Relaxed structures from a DFT study of a free-standing (100) film of 6 cation layers cut from polar orthorhombic (Pca21) ZrO2; polar axis c, with 2 HCl taken up on each face per 26 Å² cell

They can include metastable forms, forms that only their symmetry keeps from distorting, and reference structures, such as a clean host or a free molecule. Many lattices were held, and may come from another functional. Learned potentials proposed many of the starting structures, and made any amorphous part.

A film (4 Cl, 4 H, 24 O and 12 Zr atoms), relaxed in r2SCAN+rVV10:
44
Lattice="5.0622 0 0 0 5.0847 0 0 0 32.1" pbc="T T F"
Cl 0.319 3.124 6.994
Cl 2.912 0.219 7.449
H 3.102 2.876 7.562
H 0.567 0.989 7.891
O 2.781 2.746 8.469
O 0.431 0.671 8.806
Zr 1.274 3.865 9.211
Zr 3.679 1.304 9.643
O 4.794 3.074 10.191
O 2.367 5.058 10.595
O 2.395 2.523 10.925
O 4.747 0.521 11.346
Zr 3.724 3.811 11.93
Zr 1.348 1.274 12.242
O 0.339 3.066 12.815
O 2.717 0.012 13.273
O 2.718 2.554 13.538
O 0.338 0.532 14.009
Zr 1.352 3.811 14.573
Zr 3.721 1.272 14.886
O 4.732 3.08 15.449
O 2.356 0.008 15.927
O 2.356 2.55 16.173
O 4.733 0.537 16.651
Zr 3.721 3.814 17.215
Zr 1.352 1.268 17.528
O 0.338 3.073 18.091
O 2.718 0.01 18.562
O 2.716 2.552 18.828
O 0.338 0.521 19.285
Zr 1.348 3.814 19.859
Zr 3.724 1.265 20.171
O 4.747 3.059 20.754
O 2.395 5.061 21.176
O 2.367 2.511 21.506
O 4.794 0.526 21.91
Zr 3.679 3.842 22.457
Zr 1.275 1.317 22.89
O 0.43 3.207 23.295
O 2.78 0.197 23.632
H 0.566 3.525 24.209
H 3.101 0.327 24.539
Cl 2.912 2.754 24.65
Cl 0.318 0.574 25.106
